Relaxed structures from a DFT study of W(CO)6 adsorbed on α-cristobalite SiO2(101) with 2.4 OSiMe3 and 2.4 OH per nm²

They can include metastable forms and reference structures, such as a clean host or a free molecule. Learned potentials proposed many of the starting structures, and made any amorphous part.

A slab (C18H48O70Si36W), relaxed in r2SCAN+rVV10 with the first 40 atoms held:
173
Lattice="12.8567 0 0 -2.0524 12.6918 0 0 0 33" pbc="T T F"
H 7.08 2.814 5
H 3.353 5.987 5
H -0.375 9.16 5
H 8.755 12.333 5
H 1.73 0.184 5.474
H 10.859 3.357 5.474
H 7.132 6.53 5.474
H 3.405 9.703 5.474
O 5.86 1.102 6.332
O 2.133 4.275 6.332
O 11.262 7.448 6.332
O 7.535 10.621 6.332
Si 6.589 2.542 6.355
Si 2.862 5.715 6.355
Si -0.866 8.888 6.355
Si 8.264 12.061 6.355
Si 2.254 0.294 6.843
O 9.267 0.518 6.773
Si 11.383 3.467 6.843
O 5.539 3.691 6.773
Si 7.656 6.64 6.843
O 1.812 6.864 6.773
Si 3.929 9.813 6.843
O 10.941 10.037 6.773
O 0 2.816 6.898
O 9.129 5.989 6.898
O 5.402 9.162 6.898
O 1.675 12.335 6.898
Si 5.232 0.017 7.345
O 2.383 1.84 7.29
Si 1.505 3.19 7.345
O 11.512 5.013 7.29
Si 10.634 6.363 7.345
O 7.785 8.186 7.29
Si 6.907 9.536 7.345
O 4.058 11.358 7.29
O 7.806 2.577 7.414
O 4.078 5.75 7.414
O 0.351 8.923 7.414
O 9.48 12.096 7.414
Si 9.104 1.723 7.833
Si 5.377 4.892 7.847
Si 1.648 8.068 7.84
O 10.411 2.671 7.866
O 6.681 5.845 7.866
O 2.957 9.016 7.866
Si 10.778 11.234 7.855
O -0.774 12.19 7.866
O 5.276 0.628 8.838
O 1.527 3.8 8.849
O 10.685 7.003 8.827
O 6.926 10.155 8.846
O 8.882 1.125 9.307
O 5.186 4.297 9.335
O 1.431 7.483 9.325
O 10.583 10.641 9.346
O 9.592 5.079 10.204
Si 4.825 0.202 10.327
O 0.483 1.897 10.311
Si 10.238 6.56 10.311
O 5.84 8.249 10.261
Si 6.488 9.727 10.342
O 2.096 11.427 10.264
Si 1.117 3.383 10.357
O 11.094 0.576 10.653
Si 9.601 1.172 10.746
O 3.618 6.924 10.696
O 7.371 3.769 10.753
Si 5.862 4.337 10.803
Si 2.126 7.53 10.779
O -0.124 10.09 10.8
Si -1.631 10.669 10.833
O 3.727 1.254 10.865
O 9.124 7.584 10.869
O 5.389 10.748 10.95
O 0.013 4.403 10.955
O 6.097 0.255 11.317
Si 12.547 0.885 11.297
O 9.697 2.685 11.317
O 2.399 3.453 11.335
Si 8.877 4.075 11.256
O 11.507 6.604 11.304
Si 5.092 7.236 11.278
O 7.752 9.764 11.343
Si 1.375 10.423 11.316
O 5.921 5.853 11.378
O 2.215 9.04 11.362
O -1.554 12.184 11.407
O 8.718 0.267 11.734
Si 3.631 2.535 11.846
O 4.987 3.415 11.79
O 1.251 6.621 11.773
O 10.326 9.756 11.814
Si -0.101 5.742 11.861
Si 8.982 8.856 11.864
Si 5.307 12.093 11.853
O 12.437 1.484 12.801
O 8.938 4.689 12.756
O 5.049 7.837 12.786
O 1.407 11.03 12.819
H 12.069 2.366 12.913
H 8.455 5.502 12.932
H 4.64 8.698 12.92
H 0.924 11.844 12.995
O 3.389 2.011 13.345
O 8.708 8.315 13.347
O -0.315 5.364 13.407
O 5.142 11.747 13.414
H 7.646 2.203 13.57
H -0.045 8.441 13.57
H 11.1 8.138 13.875
H 5.981 1.785 13.972
H 9.916 0.541 14.197
H 3.765 5.004 14.151
H 6.684 6.084 14.171
H 6.389 9.898 14.223
C 7.009 1.759 14.339
C -0.759 8.053 14.303
H 0.891 3.558 14.384
Si 7.56 0.021 14.732
H 5.175 4.078 14.665
H 2.139 6.802 14.743
Si 3.164 2.69 14.849
Si -0.284 6.318 14.781
Si 7.99 8.087 14.823
C 4.126 4.284 14.89
C 9.402 0.056 15.029
H 0.842 1.921 15.03
H 8.18 5.578 14.997
C 7.39 6.33 14.969
O -0.958 11.74 14.956
C 1.339 2.889 15.119
C 6.554 9.239 15.075
H 7.075 2.403 15.22
H -0.709 8.714 15.172
H 5.631 8.68 15.243
H 7.784 11.756 15.16
H 10.408 5.402 15.546
C 1.432 6.429 15.489
H 3.452 0.49 15.934
H 9.616 0.634 15.933
H 4.08 4.765 15.869
H 1.808 5.483 15.872
H 6.833 6.244 15.907
H 3.525 11.845 15.9
C 11.416 5.465 15.961
H 9.69 9.451 15.961
H 6.734 9.864 15.951
C 3.816 1.503 16.122
H 4.904 1.465 16.144
H 1.134 3.289 16.115
H 11.765 4.442 16.125
H 10.08 7.74 16.143
C 9.262 8.458 16.128
C -1.032 11.658 16.093
C 4.572 11.993 16.169
H 1.421 7.144 16.317
H 4.976 11.026 16.468
H 11.364 5.96 16.932
H 4.603 12.652 17.04
H 3.473 1.801 17.117
H 8.791 8.457 17.115
O 8.507 11.315 17.999
C 9.647 11.39 18.026
O -0.811 8.36 18.076
C -0.967 9.493 18.076
W -1.168 11.529 18.142
C 0.747 0.875 18.28
C 0.868 11.646 18.349
O 0.678 2.011 18.394
O 1.998 11.689 18.51
C -1.326 11.418 20.177
O -1.418 11.356 21.314

A slab (C18H48O70Si36W), relaxed in r2SCAN+rVV10 with the first 40 atoms held:
173
Lattice="12.8567 0 0 -2.0524 12.6918 0 0 0 33" pbc="T T F"
H 7.08 2.814 5
H 3.353 5.987 5
H -0.375 9.16 5
H 8.755 12.333 5
H 1.73 0.184 5.474
H 10.859 3.357 5.474
H 7.132 6.53 5.474
H 3.405 9.703 5.474
O 5.86 1.102 6.332
O 2.133 4.275 6.332
O 11.262 7.448 6.332
O 7.535 10.621 6.332
Si 6.589 2.542 6.355
Si 2.862 5.715 6.355
Si -0.866 8.888 6.355
Si 8.264 12.061 6.355
Si 2.254 0.294 6.843
O 9.267 0.518 6.773
Si 11.383 3.467 6.843
O 5.539 3.691 6.773
Si 7.656 6.64 6.843
O 1.812 6.864 6.773
Si 3.929 9.813 6.843
O 10.941 10.037 6.773
O 0 2.816 6.898
O 9.129 5.989 6.898
O 5.402 9.162 6.898
O 1.675 12.335 6.898
Si 5.232 0.017 7.345
O 2.383 1.84 7.29
Si 1.505 3.19 7.345
O 11.512 5.013 7.29
Si 10.634 6.363 7.345
O 7.785 8.186 7.29
Si 6.907 9.536 7.345
O 4.058 11.358 7.29
O 7.806 2.577 7.414
O 4.078 5.75 7.414
O 0.351 8.923 7.414
O 9.48 12.096 7.414
Si 9.104 1.72 7.838
Si 5.379 4.894 7.84
Si 1.647 8.066 7.835
O 10.41 2.671 7.866
O 6.682 5.848 7.864
O 2.955 9.015 7.866
Si 10.78 11.235 7.857
O -0.775 12.194 7.865
O 5.257 0.652 8.832
O 10.668 7.017 8.821
O 6.95 10.164 8.84
O 1.492 3.781 8.863
O 8.902 1.111 9.315
O 5.204 4.293 9.323
O 1.425 7.447 9.304
O 10.615 10.638 9.351
O 9.746 5.013 10.209
O 5.921 8.195 10.197
O 2.154 11.4 10.218
Si 4.87 0.179 10.328
Si 10.314 6.524 10.314
Si 6.548 9.679 10.328
O 0.56 1.864 10.401
Si 1.173 3.36 10.395
O 11.142 0.572 10.64
O 3.68 6.885 10.568
O 7.457 3.803 10.657
Si 2.192 7.487 10.72
Si 9.632 1.125 10.753
Si 5.936 4.324 10.762
O -0.067 10.088 10.798
Si -1.59 10.63 10.835
O 3.785 1.179 10.982
O 9.174 7.467 10.962
O 5.441 10.662 10.974
O 0.092 4.35 11.09
Si 8.947 4.048 11.237
O 11.637 6.616 11.226
Si 5.131 7.205 11.205
O 6.19 0.214 11.251
Si 12.577 0.845 11.338
O 2.522 3.449 11.277
O 2.292 9 11.277
O 7.824 9.694 11.309
Si 1.454 10.383 11.271
O 9.704 2.627 11.353
O 5.956 5.827 11.37
O -1.553 12.129 11.458
O 8.788 0.175 11.739
O 5.115 3.35 11.739
O 1.371 6.577 11.758
O 10.391 9.664 11.785
Si 5.357 12.028 11.843
Si 3.725 2.537 11.859
Si -0.019 5.761 11.884
Si 9.031 8.793 11.889
O 8.969 4.668 12.732
O 5.016 7.849 12.689
H 4.644 8.735 12.764
O 1.571 10.945 12.782
O 12.426 1.415 12.857
H 8.575 5.535 12.87
H 12.046 2.294 12.96
H 1.067 11.721 13.046
O 3.492 2.177 13.406
O 8.732 8.317 13.391
H -0.082 8.634 13.354
O 5.108 11.676 13.388
O -0.294 5.553 13.453
H 7.626 1.969 13.553
H 5.873 1.882 13.733
H 3.868 5.256 13.778
H 11.119 8.347 13.885
H 6.859 5.963 14.105
O 9.131 11.139 14.126
C 6.818 1.694 14.238
C -0.697 8.3 14.195
H 1.07 4 14.301
H 5.3 4.398 14.349
H 6.411 9.913 14.408
H 2.264 7.077 14.484
O 0.041 12.59 14.453
C 4.263 4.64 14.59
Si -0.155 6.608 14.746
Si 3.307 3.061 14.805
Si 7.991 8.032 14.85
Si 4.993 12.614 14.761
H 0.979 2.35 14.877
C 7.505 6.24 14.942
H 5.566 8.459 14.936
H 9.432 0.312 15.049
C 1.484 3.303 15.028
H 8.34 5.54 14.994
H -0.546 9.021 15.003
H 6.894 2.373 15.092
C 6.459 9.063 15.089
C 9.638 11.528 15.072
H 2.67 11.914 15.231
C 1.61 6.787 15.309
C -0.765 12.583 15.266
H 4.264 5.252 15.495
C 6.601 12.594 15.694
O 11.167 2.395 15.789
H 10.621 5.743 15.778
H 2.016 5.887 15.767
H 6.908 6.104 15.848
C 3.624 11.847 15.755
H 3.851 10.786 15.893
H 1.234 3.665 16.029
H 10.205 8.156 16.021
H 6.908 11.606 16.032
C 11.719 1.441 16.088
C 11.657 5.877 16.097
H 1.648 7.588 16.055
H 6.435 9.446 16.113
C 9.171 8.411 16.242
H 5.039 2.003 16.258
C 3.959 2.135 16.283
H 3.505 1.151 16.403
H 12.042 4.893 16.372
H 9.133 9.465 16.521
H 8.572 0.553 16.569
W 10.617 12.402 16.646
H 3.516 12.301 16.741
H 11.662 6.504 16.991
H 8.87 7.836 17.122
H 3.716 2.716 17.178
C -1.321 10.688 17.285
O -0.796 9.745 17.664
C 0.846 0.815 18.025
C 9.099 11.982 17.965
O 8.265 11.7 18.692
O 1.424 1.477 18.756

A slab (C18H48O70Si36W), relaxed in r2SCAN+rVV10 with the first 40 atoms held:
173
Lattice="12.8567 0 0 -2.0524 12.6918 0 0 0 33" pbc="T T F"
H 7.08 2.814 5
H 3.353 5.987 5
H -0.375 9.16 5
H 8.755 12.333 5
H 1.73 0.184 5.474
H 10.859 3.357 5.474
H 7.132 6.53 5.474
H 3.405 9.703 5.474
O 5.86 1.102 6.332
O 2.133 4.275 6.332
O 11.262 7.448 6.332
O 7.535 10.621 6.332
Si 6.589 2.542 6.355
Si 2.862 5.715 6.355
Si -0.866 8.888 6.355
Si 8.264 12.061 6.355
Si 2.254 0.294 6.843
O 9.267 0.518 6.773
Si 11.383 3.467 6.843
O 5.539 3.691 6.773
Si 7.656 6.64 6.843
O 1.812 6.864 6.773
Si 3.929 9.813 6.843
O 10.941 10.037 6.773
O 0 2.816 6.898
O 9.129 5.989 6.898
O 5.402 9.162 6.898
O 1.675 12.335 6.898
Si 5.232 0.017 7.345
O 2.383 1.84 7.29
Si 1.505 3.19 7.345
O 11.512 5.013 7.29
Si 10.634 6.363 7.345
O 7.785 8.186 7.29
Si 6.907 9.536 7.345
O 4.058 11.358 7.29
O 7.806 2.577 7.414
O 4.078 5.75 7.414
O 0.351 8.923 7.414
O 9.48 12.096 7.414
Si 9.105 1.723 7.835
Si 5.376 4.891 7.846
Si 1.649 8.07 7.836
O 10.411 2.672 7.866
O 6.682 5.843 7.866
O 2.958 9.015 7.865
Si 10.777 11.235 7.855
O -0.774 12.189 7.865
O 5.29 0.63 8.839
O 10.683 6.995 8.831
O 6.943 10.148 8.848
O 1.506 3.794 8.856
O 8.887 1.127 9.311
O 5.173 4.293 9.331
O 1.423 7.486 9.317
O 10.585 10.641 9.346
O 9.635 5.046 10.216
O 5.903 8.197 10.242
O 2.111 11.394 10.21
Si 4.838 0.168 10.317
O 0.493 1.877 10.323
Si 10.264 6.534 10.318
Si 6.519 9.687 10.337
Si 1.127 3.362 10.37
O 3.642 6.939 10.636
O 11.092 0.582 10.678
O 7.379 3.77 10.701
Si 9.59 1.155 10.759
Si 5.865 4.314 10.792
Si 2.146 7.524 10.756
O -0.113 10.088 10.787
Si -1.622 10.661 10.83
O 3.734 1.2 10.881
O 9.147 7.542 10.902
O 5.394 10.683 10.938
O 0.031 4.36 11.025
O 6.099 0.187 11.324
Si 12.551 0.876 11.317
O 2.436 3.425 11.313
Si 8.87 4.064 11.255
O 11.547 6.584 11.293
Si 5.107 7.216 11.257
O 7.777 9.734 11.344
Si 1.39 10.417 11.289
O 9.659 2.658 11.364
O 5.903 5.819 11.394
O 2.212 9.024 11.365
O -1.557 12.17 11.416
O 8.715 0.21 11.717
O 1.301 6.582 11.741
Si 3.651 2.498 11.841
O 5.02 3.356 11.773
O 10.347 9.733 11.807
Si 5.313 12.022 11.846
Si -0.066 5.735 11.878
Si 9.007 8.831 11.877
O 8.879 4.7 12.747
O 12.46 1.467 12.825
O 5.032 7.835 12.754
O 1.442 11.064 12.775
H 8.492 5.572 12.87
H 4.653 8.711 12.873
H 1.092 11.952 12.903
H 12.017 2.309 12.966
O 3.402 1.986 13.342
H 0.085 8.581 13.306
O 8.738 8.302 13.364
O 5.167 11.645 13.404
O -0.26 5.468 13.455
H 7.936 2.096 13.624
H 6.237 1.715 13.911
H 11.296 8.275 13.852
H 8.009 12.681 14.006
H 4.074 4.891 14.228
H 2.456 6.849 14.24
C -0.514 8.243 14.154
C 7.24 1.65 14.339
H 1.039 3.675 14.471
H 6.349 9.736 14.453
H 7.161 5.9 14.637
Si 0.035 6.553 14.697
Si 5.642 12.572 14.716
H 5.391 3.845 14.756
Si 3.261 2.624 14.876
Si 8.199 8.127 14.921
C 7.489 12.414 14.929
C 4.356 4.131 14.96
H -0.371 8.975 14.954
H 0.892 2.051 15.14
H 8.847 5.695 15.142
C 1.845 6.629 15.117
H 5.742 8.222 15.11
H 7.258 2.273 15.236
C 1.466 2.979 15.196
O 10.288 3.081 15.16
C 6.551 8.95 15.18
H 7.783 11.402 15.21
C 7.955 6.311 15.269
H 2.208 5.704 15.563
H 9.906 0.392 15.71
H 9.725 9.892 15.75
H 2.008 7.432 15.842
H 3.329 0.373 15.895
H 4.328 4.594 15.949
H 3.677 11.719 15.94
H 4.91 1.158 15.992
H 10.871 5.877 15.957
C 3.837 1.325 16.07
H 10.381 8.297 16.115
C 9.461 8.879 16.066
H 1.333 3.401 16.197
C -0.916 5.921 16.165
H 6.525 9.395 16.177
C 4.718 11.924 16.196
C 9.983 3.07 16.26
H 7.612 6.206 16.303
H -0.577 4.915 16.42
H 5.158 11.001 16.57
H -0.767 6.561 17.038
H 4.721 12.649 17.015
H 3.626 1.633 17.097
H 9.051 8.939 17.077
O 6.39 3.097 17.678
C 7.516 3.067 17.879
C 9.518 0.995 18.325
W 9.526 3.044 18.268
C 9.484 5.089 18.364
O 7.453 12.547 18.413
O 9.434 6.226 18.475
C 11.541 3.066 18.637
O -0.19 3.089 18.83
C 9.149 3.019 20.277
O 8.948 3.006 21.402

A slab (C18H48O70Si36W), relaxed in r2SCAN+rVV10 with the first 40 atoms held:
173
Lattice="12.8567 0 0 -2.0524 12.6918 0 0 0 33" pbc="T T F"
H 7.08 2.814 5
H 3.353 5.987 5
H -0.375 9.16 5
H 8.755 12.333 5
H 1.73 0.184 5.474
H 10.859 3.357 5.474
H 7.132 6.53 5.474
H 3.405 9.703 5.474
O 5.86 1.102 6.332
O 2.133 4.275 6.332
O 11.262 7.448 6.332
O 7.535 10.621 6.332
Si 6.589 2.542 6.355
Si 2.862 5.715 6.355
Si -0.866 8.888 6.355
Si 8.264 12.061 6.355
Si 2.254 0.294 6.843
O 9.267 0.518 6.773
Si 11.383 3.467 6.843
O 5.539 3.691 6.773
Si 7.656 6.64 6.843
O 1.812 6.864 6.773
Si 3.929 9.813 6.843
O 10.941 10.037 6.773
O 0 2.816 6.898
O 9.129 5.989 6.898
O 5.402 9.162 6.898
O 1.675 12.335 6.898
Si 5.232 0.017 7.345
O 2.383 1.84 7.29
Si 1.505 3.19 7.345
O 11.512 5.013 7.29
Si 10.634 6.363 7.345
O 7.785 8.186 7.29
Si 6.907 9.536 7.345
O 4.058 11.358 7.29
O 7.806 2.577 7.414
O 4.078 5.75 7.414
O 0.351 8.923 7.414
O 9.48 12.096 7.414
Si 9.104 1.721 7.839
Si 5.376 4.891 7.846
Si 1.649 8.07 7.834
O 10.41 2.671 7.866
O 6.682 5.843 7.866
O 2.958 9.015 7.865
Si 10.778 11.235 7.854
O -0.774 12.19 7.865
O 5.286 0.638 8.835
O 10.678 6.991 8.832
O 6.965 10.149 8.843
O 1.497 3.792 8.86
O 8.886 1.125 9.318
O 5.171 4.295 9.331
O 1.421 7.489 9.316
O 10.586 10.64 9.345
O 9.644 5.049 10.247
O 5.914 8.197 10.228
O 2.11 11.4 10.201
Si 4.838 0.174 10.313
O 0.476 1.891 10.34
Si 10.268 6.54 10.325
Si 6.528 9.688 10.326
Si 1.121 3.371 10.38
O 3.648 6.949 10.618
O 11.084 0.578 10.688
O 7.38 3.78 10.698
Si 2.153 7.533 10.749
Si 9.581 1.149 10.772
Si 5.865 4.32 10.791
O -0.111 10.093 10.787
Si -1.62 10.667 10.828
O 3.734 1.2 10.887
O 9.15 7.55 10.903
O 5.396 10.693 10.89
O 0.037 4.374 11.05
Si 5.111 7.226 11.245
O 6.103 0.195 11.313
Si 12.542 0.876 11.326
O 2.436 3.426 11.317
Si 8.866 4.062 11.272
O 11.557 6.605 11.289
Si 1.394 10.425 11.283
O 9.65 2.652 11.374
O 5.898 5.824 11.394
O 2.219 9.034 11.356
O 7.772 9.736 11.35
O -1.552 12.177 11.409
O 8.709 0.207 11.74
O 1.315 6.592 11.74
Si 3.653 2.501 11.844
O 5.022 3.359 11.773
O 10.345 9.744 11.806
Si 5.308 12.01 11.826
Si -0.06 5.759 11.888
Si 9.009 8.838 11.879
O 5.028 7.858 12.736
O 12.452 1.447 12.841
O 8.858 4.677 12.771
H 4.668 8.744 12.846
O 1.452 11.078 12.767
H 8.492 5.557 12.9
H 1.089 11.961 12.892
H 11.984 2.273 13
H 0.081 8.628 13.218
O 3.413 1.994 13.35
O 8.748 8.309 13.366
O 5.126 11.561 13.358
O -0.258 5.534 13.471
H 7.734 1.975 13.754
H 11.317 8.353 13.841
H 6.015 1.618 13.937
C -0.483 8.325 14.102
H 4.089 4.929 14.194
H 2.495 6.917 14.166
H 1.04 3.726 14.336
C 6.992 1.521 14.416
H 7.801 12.651 14.376
H 6.357 9.682 14.523
H 5.391 3.87 14.729
Si 0.076 6.65 14.678
H 7.343 5.862 14.843
Si 5.37 12.432 14.761
Si 3.243 2.679 14.861
C 4.36 4.171 14.931
Si 8.271 8.153 14.946
H -0.302 9.084 14.868
H 0.865 2.15 15.108
O 10.762 2.999 15.075
C 1.446 3.076 15.112
H 9.088 5.774 15.113
C 1.895 6.724 15.057
H 5.806 8.098 15.051
C 6.57 8.86 15.206
C 7.175 12.368 15.228
H 6.976 2.11 15.337
C 8.185 6.336 15.357
H 2.257 5.806 15.52
H 7.503 11.393 15.587
H 9.693 10.052 15.67
H 3.243 11.603 15.674
H 2.077 7.543 15.76
H 4.335 4.643 15.917
H 9.418 0.4 16.023
H 3.22 0.472 15.973
C 9.502 9.037 16.028
C 4.276 11.627 16.028
C 3.735 1.422 16.137
H 1.303 3.567 16.077
H 10.954 6.017 16.053
H 10.459 8.518 16.078
H 4.806 1.23 16.151
C 10.711 2.873 16.208
C -0.825 6.084 16.203
H 6.481 9.235 16.229
H 4.592 10.596 16.194
H 8 6.229 16.43
H -0.461 5.1 16.501
H -0.644 6.771 17.034
H 9.112 9.114 17.047
H 4.295 12.149 16.987
H 3.449 1.783 17.129
O 9.556 12.293 17.925
C 11.238 0.677 18.03
O 7.541 1.73 17.998
C 8.64 2.04 18.072
W 10.595 2.612 18.248
C -0.319 3.204 18.505
C 9.981 4.55 18.499
O 0.762 3.535 18.682
O 9.633 5.626 18.666
C 10.456 2.319 20.267
O 10.373 2.15 21.394

A slab (C18H48O70Si36W), relaxed in r2SCAN+rVV10 with the first 40 atoms held:
173
Lattice="12.8567 0 0 -2.0524 12.6918 0 0 0 33" pbc="T T F"
H 7.08 2.814 5
H 3.353 5.987 5
H -0.375 9.16 5
H 8.755 12.333 5
H 1.73 0.184 5.474
H 10.859 3.357 5.474
H 7.132 6.53 5.474
H 3.405 9.703 5.474
O 5.86 1.102 6.332
O 2.133 4.275 6.332
O 11.262 7.448 6.332
O 7.535 10.621 6.332
Si 6.589 2.542 6.355
Si 2.862 5.715 6.355
Si -0.866 8.888 6.355
Si 8.264 12.061 6.355
Si 2.254 0.294 6.843
O 9.267 0.518 6.773
Si 11.383 3.467 6.843
O 5.539 3.691 6.773
Si 7.656 6.64 6.843
O 1.812 6.864 6.773
Si 3.929 9.813 6.843
O 10.941 10.037 6.773
O 0 2.816 6.898
O 9.129 5.989 6.898
O 5.402 9.162 6.898
O 1.675 12.335 6.898
Si 5.232 0.017 7.345
O 2.383 1.84 7.29
Si 1.505 3.19 7.345
O 11.512 5.013 7.29
Si 10.634 6.363 7.345
O 7.785 8.186 7.29
Si 6.907 9.536 7.345
O 4.058 11.358 7.29
O 7.806 2.577 7.414
O 4.078 5.75 7.414
O 0.351 8.923 7.414
O 9.48 12.096 7.414
Si 9.105 1.722 7.835
Si 5.376 4.893 7.843
Si 1.649 8.069 7.838
O 10.41 2.672 7.866
O 6.682 5.844 7.866
O 2.958 9.016 7.865
Si 10.778 11.234 7.855
O -0.774 12.189 7.866
O 5.269 0.623 8.843
O 10.669 7.007 8.827
O 6.956 10.149 8.843
O 1.516 3.805 8.852
O 8.895 1.116 9.312
O 5.169 4.294 9.325
O 1.428 7.486 9.32
O 10.585 10.639 9.346
O 9.628 5.067 10.22
O 5.882 8.214 10.241
O 2.093 11.397 10.242
Si 4.809 0.177 10.325
O 0.482 1.892 10.287
Si 10.26 6.553 10.32
Si 6.513 9.697 10.327
Si 1.127 3.375 10.366
O 11.089 0.575 10.706
O 7.384 3.767 10.68
O 3.641 6.933 10.65
Si 9.592 1.168 10.762
Si 5.872 4.317 10.779
Si 2.145 7.522 10.763
O -0.126 10.078 10.809
Si -1.63 10.666 10.834
O 3.714 1.212 10.89
O 9.148 7.56 10.919
O 5.399 10.727 10.889
O 0.031 4.372 11.022
Si 8.868 4.071 11.249
O 6.082 0.217 11.32
Si 12.567 0.89 11.296
O 9.676 2.675 11.339
O 2.425 3.425 11.326
O 11.554 6.606 11.274
Si 5.109 7.216 11.258
O 7.757 9.741 11.349
Si 1.377 10.407 11.313
O 5.921 5.825 11.375
O 2.22 9.026 11.364
O -1.546 12.182 11.401
O 8.693 0.255 11.74
O 5.025 3.364 11.759
O 1.3 6.587 11.752
O 10.322 9.764 11.82
Si 5.301 12.05 11.809
Si 3.653 2.511 11.853
Si -0.074 5.746 11.88
Si 8.992 8.846 11.895
O 8.86 4.681 12.746
O 12.512 1.496 12.798
O 5.054 7.823 12.762
O 1.431 11.033 12.808
H 12.104 2.356 12.946
H 8.415 5.519 12.902
H 4.596 8.657 12.902
H 0.863 11.78 13.025
O 3.454 2.027 13.369
O -0.299 5.474 13.446
O 8.711 8.347 13.388
H -0.042 8.564 13.378
O 5.128 11.597 13.351
H 7.633 11.172 13.535
H 8.79 12.521 13.483
H 6.115 1.748 13.93
H 7.875 1.894 13.896
H 11.16 8.228 13.88
H 4.075 5.008 14.122
C 8.408 11.694 14.092
C -0.659 8.209 14.208
H 9.268 11.042 14.249
H 1.109 3.833 14.307
H 2.32 6.93 14.328
H 6.254 9.653 14.353
C 7.029 1.525 14.483
H 6.963 5.952 14.454
O 10.802 2.962 14.701
H 5.412 3.995 14.668
Si -0.089 6.519 14.741
Si 5.155 12.402 14.784
Si 3.28 2.763 14.859
C 4.376 4.273 14.873
Si 8.116 8.092 14.92
H 0.914 2.224 14.994
H 8.609 5.621 15.04
H -0.548 8.935 15.017
C 1.485 3.151 15.07
C 7.748 6.282 15.141
C 1.711 6.674 15.198
C 6.523 9.025 15.201
O -1.113 12.146 15.158
H 7.015 2.083 15.422
H 5.703 8.321 15.356
C 7.949 12.28 15.384
C 11.028 2.132 15.465
H 2.971 11.581 15.484
H 2.121 5.771 15.647
O 6.648 12.277 15.552
C -2.013 12.568 15.74
H 4.351 4.77 15.846
H 10.744 5.67 15.899
H 1.817 7.485 15.924
C 3.975 11.561 15.912
H 9.667 9.694 16.026
H 4.268 10.516 16.029
H 3.275 0.604 16.057
H 1.288 3.585 16.052
H 10.286 8.047 16.138
H 6.602 9.661 16.084
H 4.852 1.389 16.226
C 3.779 1.565 16.186
C 11.796 5.805 16.155
H 7.348 6.143 16.151
C 9.38 8.649 16.163
H -0.663 4.826 16.432
W 11.3 0.598 16.773
H 3.942 12.021 16.9
H -1.001 6.447 17.037
H 3.473 1.964 17.158
H 8.951 8.562 17.166
C 9.636 1.233 17.765
C 12.554 1.737 17.908
C 9.342 11.72 18.092
O 8.679 1.577 18.297
O 0.418 2.405 18.505
O 9.359 10.856 18.843
